Relaxed crystal structures

MgF2 (Pbcn), relaxed in r2SCAN:
{"group": "Pbcn", "cell": {"a": 4.581, "b": 5.555, "c": 5.046}, "sites": [["Mg", "4c", 0, 0.1563, 0.25], ["F", "8d", 0.2297, 0.1151, 0.5823]]}

NaMgF3 (R3c), relaxed in r2SCAN:
{"group": "R3c", "cell": {"a": 5.403, "c": 13.49}, "sites": [["Na", "6a", 0, 0, 0.272], ["Mg", "6a", 0, 0, 0.0012], ["F", "18b", 0.4181, 0.007, 0.2462]]}

KNaMg2F6 (R3), relaxed in r2SCAN:
{"group": "R3", "cell": {"a": 5.543, "c": 13.659}, "sites": [["Na", "3a", 0, 0, 0.275], ["K", "3a", 0, 0, 0.7597], ["Mg", "3a", 0, 0, 0.0081], ["Mg", "3a", 0, 0, 0.5093], ["F", "9b", 0.4407, -0.0002, 0.2581], ["F", "9b", 0.5319, 0.0048, 0.7557]]}

RbNaMg2F6 (Amm2), relaxed in r2SCAN:
{"group": "Amm2", "cell": {"a": 7.948, "b": 5.621, "c": 5.64}, "sites": [["Na", "2a", 0, 0, 0.07], ["Rb", "2b", 0.5, 0, 0.0224], ["Mg", "4c", 0.2435, 0, 0.5247], ["F", "2a", 0, 0, 0.5127], ["F", "2b", 0.5, 0, 0.5235], ["F", "8f", 0.2376, 0.2479, 0.2709]]}

KNaMg2F6 (Amm2), relaxed in r2SCAN:
{"group": "Amm2", "cell": {"a": 3.942, "b": 7.804, "c": 7.909}, "sites": [["Na", "2a", 0, 0, 0.045], ["K", "2a", 0, 0, 0.5184], ["Mg", "4e", 0.5, 0.2515, 0.2687], ["F", "4d", 0, 0.2443, 0.2639], ["F", "4e", 0.5, 0.2187, 0.0178], ["F", "2b", 0.5, 0, 0.2878], ["F", "2b", 0.5, 0, 0.7434]]}

NaMg2F5 (Cmmm), relaxed in r2SCAN:
{"group": "Cmmm", "cell": {"a": 3.882, "b": 12.417, "c": 3.883}, "sites": [["Na", "2a", 0, 0, 0], ["Mg", "4j", 0, 0.3432, 0.5], ["F", "2c", 0.5, 0, 0.5], ["F", "4i", 0, 0.3602, 0], ["F", "4j", 0, 0.1779, 0.5]]}

RbNaMg2F6 (P4mm), relaxed in r2SCAN:
{"group": "P4mm", "cell": {"a": 5.643, "c": 3.972}, "sites": [["Na", "1a", 0, 0, 0.078], ["Rb", "1b", 0.5, 0.5, -0.0249], ["Mg", "2c", 0.5, 0, 0.4828], ["F", "2c", 0.5, 0, -0.0195], ["F", "4d", 0.2423, 0.2423, 0.472]]}

RbNaMg2F6 (P4mm), relaxed in PBE0:
{"group": "P4mm", "cell": {"a": 5.672, "c": 3.995}, "sites": [["Na", "1a", 0, 0, 0.103], ["Rb", "1b", 0.5, 0.5, -0.0158], ["Mg", "2c", 0.5, 0, 0.4928], ["F", "2c", 0.5, 0, -0.0103], ["F", "4d", 0.2426, 0.2426, 0.4804]]}

RbNaMg2F6 (Pmm2), relaxed in r2SCAN:
{"group": "Pmm2", "cell": {"a": 3.979, "b": 7.952, "c": 3.986}, "sites": [["Na", "1a", 0, 0, 0.103], ["Rb", "1b", 0, 0.5, 0.02], ["Mg", "2h", 0.5, 0.2437, 0.5235], ["F", "1c", 0.5, 0, 0.5007], ["F", "1d", 0.5, 0.5, 0.5214], ["F", "2g", 0, 0.2376, 0.5148], ["F", "2h", 0.5, 0.2382, 0.0205]]}

NaLiMg2F6 (R3), relaxed in PBEsol:
{"group": "R3", "cell": {"a": 5.238, "c": 13.762}, "sites": [["Li", "3a", 0, 0, 0.28], ["Na", "3a", 0, 0, 0.7611], ["Mg", "3a", 0, 0, -0.0195], ["Mg", "3a", 0, 0, 0.4852], ["F", "9b", 0.3731, 0.0089, 0.2262], ["F", "9b", 0.605, 0.0181, 0.7219]]}

RbNaMg2F6 (I4mm), relaxed in PBEsol:
{"group": "I4mm", "cell": {"a": 5.654, "c": 8.012}, "sites": [["Na", "2a", 0, 0, 0.046], ["Rb", "2a", 0, 0, 0.5011], ["Mg", "4b", 0, 0.5, 0.2494], ["F", "4b", 0, 0.5, -0.0024], ["F", "8c", 0.2445, 0.2445, 0.2429]]}

RbLiMg2F6 (P4/mmm), relaxed in r2SCAN:
{"group": "P4/mmm", "cell": {"a": 5.691, "c": 3.954}, "sites": [["Rb", "1a", 0, 0, 0], ["Li", "1d", 0.5, 0.5, 0.5], ["Mg", "2e", 0, 0.5, 0.5], ["F", "2f", 0, 0.5, 0], ["F", "4k", 0.2621, 0.2621, 0.5]]}
